Relaxed structures from a DFT study of Gd on C's site in SiC (P63mc)

They can include metastable forms and reference structures, such as a clean host or a free molecule. Learned potentials proposed many of the starting structures, and made any amorphous part.

A periodic cell (C47GdSi48, charge +1), relaxed in r2SCAN:
96
Lattice="0 0 10.0772 9.2335 5.3309 0 0 10.6619 0" pbc="T T T"
Si 0 5.324 0.005
Si 6.145 10.662 0
C 1.58 2.652 1.829
C 7.661 7.985 1.829
C 0.001 10.611 1.829
C 0.002 5.298 1.897
C 3.084 5.314 1.882
C 6.162 5.319 1.872
C 1.536 7.967 1.863
C 4.602 7.981 1.878
C 3.074 10.648 1.869
C 6.151 10.645 1.881
C 4.638 13.314 1.875
C 7.702 13.299 1.864
Si 0.004 1.75 2.455
Si 1.552 4.396 2.489
Si 4.628 4.428 2.495
Si 0.002 7.08 2.5
Si 3.067 7.086 2.493
Si 6.152 7.099 2.478
Si 1.535 9.744 2.477
Si 7.682 9.73 2.489
Si 4.606 9.757 2.494
Si 3.09 12.428 2.473
Si 6.169 12.417 2.493
Si 7.699 15.075 2.478
C 1.55 4.422 4.407
C 4.639 4.425 4.393
C 0.004 7.069 4.398
C 3.042 7.071 4.387
C 6.062 7.05 4.379
C 1.586 9.678 4.369
C 4.594 9.75 4.393
C 7.687 9.769 4.404
C 3.201 12.376 4.372
C 6.195 12.402 4.387
C 7.646 15.01 4.371
Si 3.124 5.342 5.043
Si 6.168 5.297 5.027
Si 1.533 7.946 5.027
Si 4.507 7.974 5.024
Si 0.002 10.415 4.964
Si 3.066 10.627 5.027
Si 6.109 10.684 5.043
Si 4.726 13.307 5.025
Si 7.706 13.276 5.026
Si 0 5.318 5.056
Gd 9.204 7.645 5.141
Si 2.317 2.995 5.281
Si 6.892 8.369 5.3
C 6.152 5.33 6.91
C 3.086 5.355 6.929
C 9.228 5.351 6.889
C 1.532 7.996 6.908
C 4.58 7.996 6.926
C 3.075 10.663 6.909
C 6.141 10.69 6.93
C 9.232 10.682 6.931
C 4.648 13.324 6.922
C 7.702 13.327 6.906
C 1.593 2.707 6.99
C 7.629 8.038 6.996
Si 9.232 14.218 7.532
Si 0.001 3.621 7.609
Si 3.143 3.596 7.6
Si 1.544 6.233 7.564
Si 4.62 6.23 7.562
Si 7.673 6.209 7.557
Si 3.053 8.885 7.556
Si 6.082 8.93 7.609
Si 1.555 11.541 7.556
Si 4.611 11.562 7.563
Si 7.688 11.566 7.562
Si 6.18 14.213 7.554
C 1.541 6.206 9.449
C 4.623 6.221 9.447
C 7.695 6.216 9.431
C 0.001 8.867 9.417
C 3.067 8.881 9.441
C 1.537 11.545 9.429
C 7.693 11.537 9.448
C 4.609 11.551 9.448
C 6.169 14.212 9.441
C 0.002 3.548 9.461
C 3.111 3.563 9.457
C 6.123 8.896 9.461
Si 0 10.642 10.048
Si 1.561 2.658 10.055
Si 3.087 5.329 10.076
Si 6.16 5.327 10.063
Si 1.531 7.985 10.059
Si 4.6 7.994 10.075
Si 7.674 7.99 10.056
Si 3.072 10.657 10.063
Si 4.634 13.325 10.073
Si 7.704 13.316 10.059

A periodic cell (C47GdSi48, charge +1, atomic moments summing to 1.1 μB), relaxed in r2SCAN:
96
Lattice="0 0 10.0772 9.2335 5.3309 0 0 10.6619 0" pbc="T T T"
Si 0 5.326 0.008
Si 3.086 5.322 0.002
Si 4.604 7.988 -0.001
Si 6.146 10.653 0.001
C 0 10.583 1.82
C 1.559 2.636 1.861
C -0.001 5.3 1.895
C 3.081 5.304 1.886
C 6.162 5.311 1.864
C 1.538 7.959 1.863
C 4.604 7.974 1.879
C 7.675 7.967 1.859
C 3.071 10.644 1.864
C 6.151 10.635 1.885
C 4.631 13.305 1.879
C 7.697 13.29 1.862
Si 9.232 7.017 2.417
Si 1.543 4.403 2.498
Si 4.63 4.422 2.497
Si 0 7.082 2.499
Si 3.07 7.078 2.504
Si 6.146 7.084 2.491
Si 1.545 9.73 2.475
Si 7.686 9.734 2.498
Si 4.6 9.752 2.496
Si 3.088 12.417 2.49
Si 6.163 12.409 2.503
Si 7.686 15.06 2.475
C 1.534 4.444 4.403
C 4.652 4.434 4.385
C 6.076 7.049 4.377
C 0.003 7.093 4.395
C 3.053 7.076 4.395
C 1.576 9.694 4.368
C 4.579 9.761 4.384
C 7.696 9.783 4.403
C 3.17 12.384 4.374
C 6.186 12.406 4.394
C 7.655 15.023 4.368
Si -0.001 10.452 4.937
Si 6.17 5.307 5.025
Si -0.001 5.356 5.047
Si 1.543 7.952 5.024
Si 4.527 7.99 5.035
Si 3.064 10.639 5.023
Si 4.709 13.32 5.033
Si 7.696 13.28 5.023
Si 3.13 5.333 5.053
Gd 9.215 7.741 5.054
Si 6.106 10.67 5.052
Si 2.365 3.051 5.317
Si 6.866 8.389 5.323
C -0.001 5.344 6.927
C 6.154 5.333 6.91
C 3.087 5.367 6.943
C 9.231 5.357 6.862
C 1.532 7.997 6.904
C 4.572 7.994 6.938
C 3.076 10.666 6.909
C 6.144 10.698 6.942
C 4.659 13.323 6.936
C 7.704 13.328 6.903
C 1.566 2.699 6.982
C 7.665 8.025 6.99
Si 7.679 6.211 7.547
Si 0 8.882 7.522
Si 1.552 11.544 7.544
Si 0.001 3.611 7.625
Si 3.14 3.594 7.582
Si 1.546 6.232 7.565
Si 4.618 6.233 7.569
Si 3.054 8.885 7.557
Si 6.09 8.924 7.585
Si 4.616 11.564 7.568
Si 7.688 11.564 7.564
Si 6.181 14.215 7.557
C 7.698 6.209 9.428
C 0.002 8.864 9.411
C 3.069 8.877 9.443
C 1.534 11.541 9.426
C 6.168 14.207 9.443
C 0.002 3.545 9.475
C 3.103 3.554 9.457
C 1.541 6.203 9.451
C 4.624 6.214 9.453
C 6.132 8.886 9.458
C 4.61 11.545 9.453
C 7.694 11.534 9.451
Si -0.001 10.632 10.032
Si 1.558 2.652 10.06
Si 6.16 5.32 10.061
Si 1.535 7.981 10.058
Si 7.676 7.983 10.058
Si 3.073 10.652 10.06
Si 4.631 13.319 10.075
Si 7.7 13.312 10.057

A periodic cell (C47GdSi48, charge +3), relaxed in r2SCAN:
96
Lattice="0 0 10.0772 9.2335 5.3309 0 0 10.6619 0" pbc="T T T"
Si 6.159 5.334 0.02
Si 1.561 7.99 0.011
Si 4.622 8.004 0.017
Si 7.717 8.013 0.006
Si 0.029 10.671 0.006
Si 6.162 10.684 0.013
Si 7.705 13.329 0.016
C 1.649 2.728 1.806
C 0.05 0.031 1.93
C 4.658 2.69 1.859
C 0.021 5.345 1.877
C 6.189 5.348 1.915
C 3.12 5.354 1.859
C 1.571 7.999 1.889
C 4.65 8.014 1.901
C 7.748 8.021 1.93
C 3.101 10.673 1.876
C 6.175 10.686 1.892
C 7.726 13.346 1.901
Si 0.161 1.867 2.384
Si 1.583 4.492 2.466
Si 4.639 4.455 2.499
Si 0.028 7.117 2.504
Si 3.113 7.115 2.5
Si 6.185 7.128 2.517
Si 1.583 9.768 2.506
Si 4.638 9.793 2.506
Si 7.713 9.81 2.507
Si 3.143 12.452 2.467
Si 6.179 12.465 2.5
Si 7.729 15.118 2.517
C 4.62 4.443 4.396
C 1.571 4.506 4.362
C 0.017 7.1 4.406
C 3.114 7.079 4.395
C 6.137 7.107 4.439
C 1.645 9.696 4.395
C 4.622 9.792 4.408
C 7.683 9.894 4.396
C 3.149 12.436 4.362
C 6.151 12.483 4.395
C 7.69 15.091 4.439
Si 1.718 2.769 4.899
Si 4.642 2.687 5.03
Si 0.022 5.339 5.045
Si 3.11 5.34 5.029
Gd 8.578 6.741 5.029
Si 1.609 7.898 5.038
Si 3.098 10.677 5.044
Si 6.108 10.774 5.039
Si 6.103 5.299 5.077
Si 4.554 8.015 5.062
Si 7.685 13.266 5.061
Si 6.955 8.527 5.323
Si 0.097 9.774 5.318
C 1.476 2.631 6.806
C 4.61 2.664 6.905
C 3.074 5.327 6.904
C 6.136 5.319 6.944
C 1.547 7.975 6.933
C 4.585 7.991 6.948
C 3.073 10.659 6.919
C 6.139 10.68 6.935
C 9.229 10.66 6.92
C 7.674 13.303 6.948
C 7.635 8.001 6.982
C 9.208 15.943 6.98
Si 3.079 3.555 7.507
Si 9.224 8.902 7.543
Si 1.549 11.535 7.542
Si 1.544 6.199 7.566
Si 4.598 6.217 7.577
Si 7.634 6.184 7.641
Si 3.066 8.885 7.578
Si 6.087 8.912 7.634
Si 7.689 11.54 7.578
Si 4.6 11.565 7.567
Si 9.222 14.144 7.63
Si 6.145 14.2 7.578
C 1.551 0.901 9.43
C 0.017 3.556 9.431
C 3.095 3.564 9.393
C 1.551 6.221 9.448
C 4.626 11.56 9.448
C 4.634 6.231 9.46
C 7.71 6.226 9.493
C 0.017 8.879 9.492
C 3.086 8.891 9.461
C 6.16 8.902 9.495
C 7.704 11.555 9.461
C 6.175 14.225 9.46
Si 1.577 2.687 10.015
Si 4.63 2.676 10.052
Si 0.012 5.34 10.066
Si 3.093 5.337 10.052
Si 3.093 10.667 10.065

A periodic cell (C47GdSi48, atomic moments summing to 0.5 μB), relaxed in r2SCAN:
96
Lattice="0 0 10.0772 9.2335 5.3309 0 0 10.6619 0" pbc="T T T"
Si 0 5.325 0.005
C 1.579 2.656 1.823
C 7.658 7.988 1.823
C 0 10.61 1.831
C 0 5.301 1.891
C 3.085 5.314 1.88
C 6.165 5.317 1.865
C 1.537 7.965 1.867
C 4.603 7.981 1.877
C 3.069 10.649 1.865
C 6.147 10.645 1.88
C 4.633 13.313 1.876
C 7.699 13.296 1.866
Si 0.001 1.758 2.451
Si 1.549 4.4 2.491
Si 4.632 4.429 2.496
Si 0.001 7.08 2.503
Si 3.071 7.084 2.504
Si 6.155 7.096 2.482
Si 1.534 9.743 2.482
Si 7.683 9.733 2.491
Si 4.599 9.759 2.496
Si 3.081 12.429 2.48
Si 6.162 12.415 2.504
Si 7.697 15.073 2.482
C 1.54 4.439 4.392
C 4.656 4.431 4.382
C 6.082 7.045 4.373
C 0.003 7.073 4.399
C 3.058 7.068 4.395
C 1.582 9.672 4.372
C 4.574 9.758 4.382
C 7.692 9.777 4.393
C 3.164 12.379 4.369
C 6.179 12.397 4.395
C 7.647 15.001 4.372
Si -0.001 5.319 5.044
Si 3.129 5.323 5.049
Si 6.175 5.301 5.02
Si 1.543 7.939 5.024
Si 4.535 7.987 5.034
Si 3.057 10.633 5.019
Si 6.105 10.659 5.049
Si 4.699 13.317 5.033
Si 7.695 13.268 5.023
Si 9.231 15.749 4.962
Gd 9.224 7.646 5.129
Si 2.35 3.046 5.308
Si 6.879 8.387 5.315
C -0.001 5.346 6.928
C 6.154 5.331 6.91
C 9.229 5.34 6.894
C 3.088 5.368 6.94
C 1.53 7.993 6.908
C 4.566 7.992 6.937
C 3.074 10.663 6.909
C 6.141 10.699 6.939
C 4.664 13.321 6.935
C 7.704 13.323 6.907
C 1.58 2.699 6.997
C 7.65 8.026 7.003
Si 9.232 14.214 7.531
Si 0.002 3.612 7.613
Si 3.145 3.595 7.571
Si 1.546 6.231 7.562
Si 4.617 6.234 7.566
Si 7.679 6.208 7.557
Si 3.051 8.882 7.556
Si 6.085 8.925 7.575
Si 1.552 11.541 7.554
Si 4.616 11.565 7.565
Si 7.687 11.562 7.561
Si 6.183 14.212 7.556
C 3.112 3.564 9.445
C 1.541 6.205 9.449
C 7.697 6.213 9.432
C 0.001 8.864 9.42
C 3.064 8.88 9.444
C 6.123 8.895 9.447
C 1.536 11.545 9.43
C 7.693 11.536 9.449
C 6.172 14.21 9.444
C 0.002 3.55 9.463
C 4.627 6.219 9.451
C 4.606 11.55 9.451
Si -0.001 10.641 10.049
Si 1.564 2.662 10.051
Si 3.089 5.325 10.074
Si 6.163 5.325 10.064
Si 1.532 7.982 10.063
Si 4.604 7.995 10.073
Si 7.67 7.993 10.05
Si 3.069 10.656 10.063
Si 6.143 10.657 10.074
Si 4.63 13.326 10.072
Si 7.702 13.313 10.063

A periodic cell (C47GdSi48, charge +2, atomic moments summing to 0.7 μB), relaxed in r2SCAN:
96
Lattice="0 0 10.0772 9.2335 5.3309 0 0 10.6619 0" pbc="T T T"
Si 6.162 5.334 0.017
Si 1.557 7.986 0.008
Si 4.618 8.006 0.012
Si 6.155 10.682 0.009
Si 7.704 13.324 0.012
C 1.61 2.706 1.828
C 4.647 2.686 1.867
C 0.018 5.337 1.878
C 3.111 5.346 1.867
C 6.185 5.347 1.911
C 1.566 7.993 1.888
C 4.637 8.013 1.896
C 7.714 8.029 1.878
C 0.04 10.661 1.877
C 3.093 10.675 1.878
C 6.167 10.686 1.888
C 7.719 13.336 1.895
Si 0.086 1.826 2.425
Si 1.574 4.47 2.482
Si 4.637 4.454 2.504
Si 0.024 7.109 2.502
Si 3.106 7.11 2.502
Si 6.184 7.135 2.503
Si 1.566 9.769 2.493
Si 4.63 9.793 2.503
Si 7.705 9.797 2.494
Si 3.119 12.455 2.482
Si 6.172 12.462 2.501
Si 7.734 15.115 2.502
C 1.583 4.509 4.375
C 4.635 4.452 4.401
C 0.023 7.099 4.403
C 3.122 7.085 4.396
C 6.152 7.117 4.425
C 1.645 9.703 4.387
C 4.622 9.799 4.404
C 7.688 9.895 4.388
C 3.156 12.444 4.376
C 6.158 12.488 4.396
C 7.703 15.097 4.424
Si 1.7 2.759 4.941
Si 4.644 2.693 5.033
Si 0.031 5.336 5.04
Si 3.117 5.34 5.032
Si 1.613 7.904 5.034
Si 3.098 10.687 5.04
Si 6.113 10.773 5.034
Si 6.132 5.316 5.066
Gd 8.669 6.781 5.051
Si 4.566 8.022 5.056
Si 7.693 13.272 5.055
Si 6.969 8.523 5.314
Si 0.098 9.781 5.31
C 1.512 2.65 6.867
C 4.614 2.669 6.911
C 3.081 5.326 6.911
C 6.142 5.323 6.939
C 1.554 7.972 6.93
C 4.588 7.994 6.942
C 3.075 10.662 6.919
C 6.141 10.687 6.93
C 9.232 10.66 6.919
C 7.678 13.304 6.943
C 7.637 8.013 6.988
C 9.219 15.936 6.988
Si 3.08 3.555 7.533
Si 0.003 3.572 7.556
Si 1.55 6.197 7.565
Si 4.603 6.219 7.573
Si 7.64 6.187 7.633
Si 3.068 8.886 7.574
Si 6.089 8.917 7.623
Si 1.556 11.544 7.556
Si 7.691 11.541 7.574
Si 4.603 11.57 7.565
Si 9.228 14.142 7.622
Si 6.149 14.204 7.574
C 1.547 0.898 9.437
C 0.012 3.555 9.437
C 3.098 3.565 9.417
C 1.552 6.216 9.448
C 4.621 11.563 9.449
C 4.633 6.231 9.458
C 7.707 6.226 9.481
C 0.015 8.864 9.478
C 3.081 8.893 9.459
C 6.146 8.907 9.479
C 7.703 11.549 9.459
C 6.174 14.224 9.458
Si 1.568 2.682 10.04
Si 4.628 2.678 10.062
Si 0.012 5.334 10.069
Si 3.094 5.334 10.062
Si 7.702 8.018 10.073
Si 0.023 10.656 10.073
Si 3.087 10.67 10.069

A periodic cell (C47GdSi48, charge +5), relaxed in r2SCAN:
96
Lattice="0 0 10.0772 9.2335 5.3309 0 0 10.6619 0" pbc="T T T"
Si 6.155 5.328 -0.001
Si 4.614 7.996 0.003
Si 7.694 13.322 0.003
C 1.6 2.699 1.835
C 4.634 2.676 1.864
C 0.016 5.338 1.878
C 3.1 5.337 1.864
C 6.176 5.34 1.897
C 1.558 7.995 1.874
C 4.634 8.005 1.888
C 7.707 8.018 1.894
C 0.027 10.66 1.895
C 3.093 10.668 1.877
C 6.166 10.676 1.875
C 7.713 13.335 1.888
Si 0.059 1.81 2.112
Si 4.628 4.446 2.489
Si 1.563 4.473 2.467
Si 0.018 7.116 2.493
Si 3.096 7.105 2.479
Si 6.158 7.113 2.492
Si 1.58 9.756 2.486
Si 4.635 9.782 2.493
Si 7.703 9.815 2.486
Si 3.117 12.44 2.467
Si 6.164 12.453 2.479
Si 7.702 15.101 2.492
C 4.634 4.449 4.39
C 1.554 4.481 4.373
C 7.706 4.452 4.418
C 0.017 7.109 4.397
C 3.11 7.073 4.376
C 6.17 7.107 4.418
C 1.638 9.702 4.376
C 4.63 9.784 4.399
C 7.686 9.888 4.377
C 3.116 12.428 4.373
C 6.144 12.481 4.377
Gd 8.735 6.823 4.885
Si 4.669 2.702 5.036
Si 0.007 5.352 5.048
Si 3.139 5.354 5.037
Si 1.612 7.894 5.024
Si 4.559 8.007 5.047
Si 3.102 10.654 5.048
Si 6.107 10.774 5.024
Si 7.678 13.269 5.047
Si 1.947 2.9 5.127
Si 6.128 5.312 5.074
Si 6.982 8.514 5.294
Si 0.097 9.785 5.293
C 1.5 2.642 6.881
C 0 5.333 6.913
C 3.082 5.332 6.907
C 6.141 5.319 6.932
C 1.547 7.983 6.914
C 4.598 7.989 6.928
C 7.672 7.993 6.931
C 3.081 10.658 6.913
C 6.15 10.672 6.914
C 4.621 13.325 6.907
C 7.681 13.311 6.928
C 9.22 15.972 6.929
Si 9.225 8.92 7.548
Si 1.566 11.522 7.547
Si 3.124 3.578 7.556
Si 1.544 6.206 7.563
Si 4.612 6.218 7.574
Si 7.642 6.186 7.589
Si 3.073 8.886 7.568
Si 6.091 8.911 7.614
Si 7.695 11.541 7.569
Si 4.61 11.557 7.563
Si 9.226 14.143 7.613
Si 6.154 14.207 7.574
C 0.011 3.558 9.426
C 3.098 3.563 9.424
C 1.55 6.218 9.441
C 3.085 8.887 9.448
C 1.549 11.554 9.426
C 4.623 11.555 9.441
C 7.703 11.552 9.449
C 4.63 6.226 9.453
C 7.706 6.224 9.454
C 0.012 8.872 9.471
C 6.152 8.899 9.472
C 6.169 14.219 9.453
Si 1.57 2.681 9.994
Si 7.696 8.015 10.021
Si 0.018 10.651 10.02
Si 0.01 5.344 10.062
Si 3.089 5.341 10.059
Si 1.561 7.985 10.074
Si 3.095 10.661 10.061
Si 6.159 10.684 10.074
Si 4.633 13.327 10.059

A periodic cell (C47GdSi48, charge +5, atomic moments summing to 1.2 μB), relaxed in r2SCAN:
96
Lattice="0 0 10.0772 9.2335 5.3309 0 0 10.6619 0" pbc="T T T"
Si 6.154 5.328 0.004
Si 4.617 7.996 0.004
Si 7.697 13.324 0.004
C 1.623 2.712 1.818
C 4.644 2.682 1.858
C 0.018 5.339 1.874
C 3.108 5.342 1.858
C 6.183 5.344 1.902
C 1.563 7.995 1.877
C 4.641 8.008 1.887
C 7.723 8.018 1.906
C 0.035 10.672 1.905
C 3.096 10.67 1.874
C 6.169 10.68 1.877
C 7.72 13.339 1.887
Si 0.094 1.829 2.14
Si 4.634 4.45 2.488
Si 1.57 4.483 2.464
Si 0.021 7.116 2.491
Si 3.105 7.108 2.478
Si 6.164 7.118 2.495
Si 1.584 9.758 2.488
Si 4.637 9.785 2.491
Si 7.706 9.816 2.489
Si 3.131 12.443 2.464
Si 6.171 12.459 2.478
Si 7.71 15.103 2.495
C 4.626 4.445 4.389
C 1.561 4.494 4.366
C 0.015 7.111 4.398
C 3.111 7.076 4.375
C 6.165 7.111 4.423
C 1.628 9.713 4.382
C 4.63 9.782 4.399
C 7.689 9.875 4.383
C 3.136 12.43 4.366
C 6.148 12.481 4.375
C 7.706 15.108 4.424
Gd 8.676 6.789 4.929
Si 4.659 2.695 5.031
Si 1.863 2.85 5.047
Si 0.016 5.345 5.047
Si 3.127 5.348 5.03
Si 1.614 7.891 5.022
Si 4.544 8.008 5.045
Si 3.101 10.665 5.047
Si 6.104 10.777 5.022
Si 7.672 13.256 5.045
Si 6.115 5.305 5.073
Si 6.944 8.534 5.316
Si 0.094 9.744 5.314
C 1.493 2.637 6.85
C 0.001 5.334 6.912
C 3.079 5.332 6.903
C 6.138 5.318 6.932
C 1.545 7.987 6.913
C 4.599 7.991 6.928
C 7.665 7.994 6.935
C 3.082 10.658 6.912
C 6.152 10.667 6.914
C 4.62 13.324 6.903
C 7.683 13.311 6.929
C 9.218 15.966 6.934
Si 3.113 3.572 7.535
Si 9.226 8.917 7.541
Si 1.565 11.525 7.541
Si 1.544 6.204 7.561
Si 4.607 6.217 7.573
Si 7.634 6.182 7.608
Si 3.072 8.889 7.569
Si 6.088 8.913 7.631
Si 7.698 11.539 7.569
Si 4.608 11.559 7.56
Si 9.226 14.139 7.63
Si 6.151 14.204 7.573
C 1.552 0.895 9.422
C 0.014 3.558 9.422
C 3.099 3.564 9.406
C 1.552 6.221 9.439
C 3.088 8.888 9.449
C 4.627 11.558 9.439
C 7.705 11.554 9.449
C 4.632 6.228 9.451
C 7.707 6.224 9.465
C 0.015 8.875 9.48
C 6.157 8.899 9.481
C 6.172 14.221 9.451
Si 1.576 2.685 9.991
Si 7.706 8.013 10.034
Si 0.023 10.66 10.034
Si 0.012 5.344 10.058
Si 3.092 5.34 10.053
Si 1.565 7.986 10.076
Si 3.098 10.662 10.058
Si 6.162 10.686 10.076
Si 4.633 13.332 10.052

A periodic cell (C47GdSi48, charge +4, atomic moments summing to 0.6 μB), relaxed in r2SCAN:
96
Lattice="0 0 10.0772 9.2335 5.3309 0 0 10.6619 0" pbc="T T T"
Si 0.029 0.016 0.008
Si 6.16 5.333 0.023
Si 1.564 7.99 0.013
Si 4.622 7.999 0.018
Si 7.723 8.013 0.009
Si 6.163 10.687 0.013
Si 7.7 13.33 0.018
C 1.652 2.731 1.806
C 0.049 0.036 1.934
C 4.657 2.69 1.857
C 0.021 5.346 1.88
C 3.12 5.353 1.857
C 6.191 5.351 1.92
C 1.57 8.002 1.89
C 4.65 8.013 1.901
C 7.75 8.02 1.934
C 3.102 10.672 1.88
C 6.177 10.686 1.891
C 7.726 13.348 1.901
Si 0.163 1.871 2.369
Si 1.584 4.494 2.464
Si 4.639 4.455 2.496
Si 0.027 7.12 2.5
Si 3.112 7.113 2.489
Si 6.184 7.131 2.514
Si 1.581 9.77 2.503
Si 4.641 9.79 2.5
Si 7.713 9.81 2.504
Si 3.145 12.452 2.464
Si 6.177 12.466 2.489
Si 7.729 15.117 2.514
C 4.62 4.444 4.395
C 1.569 4.507 4.361
C 0.014 7.113 4.408
C 3.11 7.073 4.386
C 6.147 7.116 4.444
C 1.631 9.709 4.398
C 4.63 9.783 4.409
C 7.685 9.881 4.399
C 3.149 12.433 4.361
C 6.143 12.485 4.386
C 7.699 15.094 4.444
Si 1.718 2.769 4.897
Si 4.636 2.689 5.031
Si 0.024 5.34 5.049
Si 3.109 5.335 5.031
Gd 8.592 6.742 5.02
Si 1.616 7.888 5.032
Si 3.099 10.678 5.049
Si 6.101 10.784 5.032
Si 6.099 5.297 5.085
Si 4.538 8.007 5.058
Si 7.667 13.255 5.058
Si 6.927 8.549 5.335
Si 0.098 9.728 5.332
C 1.472 2.627 6.809
C 3.071 5.329 6.904
C 6.136 5.319 6.946
C 1.54 7.986 6.926
C 4.592 7.99 6.943
C 3.076 10.659 6.919
C 6.147 10.666 6.926
C 9.23 10.662 6.919
C 4.612 13.322 6.904
C 7.677 13.309 6.944
C 7.642 8.002 6.967
C 9.212 15.947 6.965
Si 3.079 3.554 7.512
Si 9.227 8.906 7.545
Si 1.554 11.535 7.545
Si 1.54 6.2 7.567
Si 4.597 6.212 7.581
Si 7.629 6.181 7.645
Si 3.067 8.891 7.579
Si 7.695 11.538 7.579
Si 4.601 11.56 7.567
Si 6.14 14.202 7.581
Si 6.084 8.911 7.655
Si 9.221 14.14 7.653
C 1.552 0.9 9.431
C 0.017 3.559 9.431
C 3.096 3.564 9.394
C 1.552 6.225 9.446
C 4.628 11.558 9.446
C 6.175 3.565 9.46
C 4.636 6.23 9.46
C 7.71 6.228 9.493
C 0.017 8.885 9.503
C 3.089 8.889 9.459
C 6.165 8.899 9.504
C 7.705 11.557 9.46
Si 1.579 2.688 10.013
Si 4.63 2.676 10.051
Si 0.013 5.343 10.066
Si 3.094 5.337 10.051
Si 3.095 10.666 10.066

A periodic cell (C47GdSi48, charge +1), relaxed in r2SCAN:
96
Lattice="0 0 10.0772 9.2335 5.3309 0 0 10.6619 0" pbc="T T T"
Si 1.502 2.704 0.025
Si 4.579 2.685 0.019
Si 3.051 5.34 0.025
Si 6.103 5.342 0.017
Si 4.608 8.008 0.005
Si 7.667 8.026 0.02
Si 6.125 10.678 0.022
Si 9.196 10.677 0.019
Gd 0.45 10.134 1.323
C 4.588 2.688 1.897
C 1.545 2.756 1.9
C 3.043 5.361 1.896
C 6.04 5.369 1.896
C 1.534 7.955 1.859
C 4.623 8.015 1.869
C 7.648 8.049 1.892
C 3.059 10.709 1.861
C 6.127 10.692 1.894
C 9.199 10.691 1.896
C 7.674 13.367 1.892
Si 3.037 1.817 2.525
Si 1.516 4.492 2.523
Si 4.543 4.461 2.524
Si 3.099 7.121 2.533
Si 6.134 7.134 2.514
Si 9.213 7.178 2.541
Si 4.609 9.779 2.528
Si 7.658 9.806 2.519
Si 6.121 12.462 2.516
Si 9.199 12.451 2.531
Si 7.489 4.481 2.657
Si 2.234 9.382 2.899
C 3.044 1.788 4.423
C 4.572 4.449 4.416
C 1.507 4.469 4.417
C 3.066 7.092 4.434
C 6.131 7.121 4.413
C 4.612 9.796 4.433
C 7.668 9.8 4.411
C 6.123 12.451 4.409
C 9.206 12.463 4.425
C 7.614 4.447 4.526
C 9.204 7.149 4.468
C 1.531 9.77 4.545
Si 1.511 2.702 5.031
Si 4.589 2.68 5.036
Si 9.184 5.36 4.996
Si 4.598 8.009 5.042
Si 7.66 8.034 5.024
Si 6.142 10.684 5.046
Si 9.203 10.676 5.037
Si 7.642 13.324 5.045
Si 3.047 5.329 5.053
Si 6.08 5.35 5.053
Si 1.529 7.96 5.082
Si 3.094 10.695 5.087
C 1.521 2.714 6.917
C 4.589 2.683 6.929
C 3.044 5.337 6.939
C 6.073 5.347 6.924
C 1.532 7.972 6.937
C 4.587 8.015 6.931
C 7.647 8.05 6.909
C 3.085 10.684 6.947
C 6.129 10.686 6.935
C 9.2 10.674 6.93
C 7.641 13.313 6.918
C 9.193 5.353 7.038
Si 1.615 0.978 7.499
Si 7.519 6.318 7.486
Si 9.2 14.102 7.475
Si 3.063 3.58 7.575
Si 6.116 3.569 7.562
Si 1.511 6.197 7.57
Si 4.555 6.242 7.576
Si 3.062 8.896 7.557
Si 6.113 8.923 7.568
Si 9.201 8.906 7.564
Si 7.663 11.547 7.573
Si 4.617 11.582 7.577
Si 9.147 5.379 9.021
C 9.199 14.184 9.34
C 1.517 0.925 9.399
C 7.604 6.265 9.397
C 3.062 8.895 9.442
C 3.05 3.569 9.461
C 6.122 3.574 9.455
C 1.508 6.205 9.454
C 4.577 6.236 9.459
C 6.133 8.911 9.453
C 9.2 8.901 9.457
C 4.593 11.576 9.463
C 7.664 11.567 9.463
Si 1.554 7.96 10.026
Si 3.066 10.669 10.054
Si 7.642 13.339 10.071

A periodic cell (C47GdSi48, atomic moments summing to 0.5 μB), relaxed in r2SCAN:
96
Lattice="0 0 10.0772 9.2335 5.3309 0 0 10.6619 0" pbc="T T T"
C 1.519 7.901 1.838
C 4.631 7.949 1.849
C 7.602 8.03 1.838
C 9.201 10.699 1.849
C 1.554 2.674 1.862
C 4.593 2.653 1.872
C 3.051 5.297 1.866
C 6.048 5.314 1.853
C 3.094 10.671 1.863
C 6.112 10.657 1.866
C 7.626 13.242 1.854
Si 7.519 4.341 2.422
Gd 0.541 0.315 2.52
Si 3.087 1.782 2.527
Si 4.563 4.418 2.502
Si 1.506 4.484 2.516
Si 3.101 7.038 2.503
Si 6.142 7.073 2.496
Si 4.638 9.726 2.516
Si 7.645 9.829 2.503
Si 6.106 12.406 2.502
Si 9.195 12.444 2.496
Si 9.161 8.018 2.793
Si 2.292 9.255 2.795
C 3.064 1.769 4.421
C 4.611 4.431 4.396
C 7.699 4.445 4.376
C 1.545 4.461 4.415
C 3.085 7.071 4.411
C 6.156 7.101 4.395
C 4.635 9.771 4.415
C 7.666 9.797 4.411
C 6.142 12.441 4.396
C 9.227 12.443 4.396
C 9.224 7.181 4.471
C 1.597 9.73 4.471
Si 4.618 2.667 5.033
Si 3.089 5.315 5.047
Si 6.154 5.322 5.01
Si 4.617 7.985 5.029
Si 6.147 10.68 5.047
Si 9.223 10.668 5.029
Si 7.686 13.33 5.011
Si 1.559 2.702 5.08
Si 9.22 5.323 5.083
Si 1.544 7.943 5.073
Si 7.65 8.028 5.073
Si 3.119 10.661 5.08
C 1.538 2.678 6.932
C 4.607 2.66 6.917
C 3.074 5.319 6.923
C 6.143 5.322 6.896
C 9.23 5.33 6.925
C 1.536 7.976 6.931
C 4.609 7.989 6.914
C 7.675 8.005 6.931
C 3.088 10.655 6.932
C 6.143 10.665 6.923
C 9.223 10.66 6.914
C 7.68 13.321 6.896
Si 1.552 0.896 7.537
Si 6.149 3.55 7.538
Si 4.608 6.211 7.543
Si 7.667 6.221 7.537
Si 7.683 11.547 7.543
Si 9.22 14.192 7.537
Si 3.079 3.552 7.563
Si 1.533 6.201 7.556
Si 3.074 8.874 7.553
Si 6.137 8.89 7.556
Si 9.222 8.887 7.553
Si 4.615 11.553 7.563
C 1.556 0.898 9.381
C 3.068 3.548 9.445
C 6.141 3.546 9.433
C 1.527 6.203 9.435
C 4.593 6.209 9.426
C 7.65 6.224 9.403
C 3.065 8.875 9.446
C 6.135 8.884 9.435
C 9.218 8.88 9.445
C 4.606 11.546 9.445
C 7.673 11.535 9.426
C 9.214 14.175 9.403
Si 1.523 2.649 10.045
Si 9.208 5.317 9.998
Si 1.516 7.985 10.047
Si 7.673 7.984 10.047
Si 3.055 10.657 10.045
Si 4.6 2.657 10.064
Si 3.061 5.319 10.061
Si 6.128 5.327 10.05
Si 4.609 7.977 10.056
Si 6.136 10.654 10.061
Si 9.213 10.666 10.056
Si 7.677 13.306 10.05
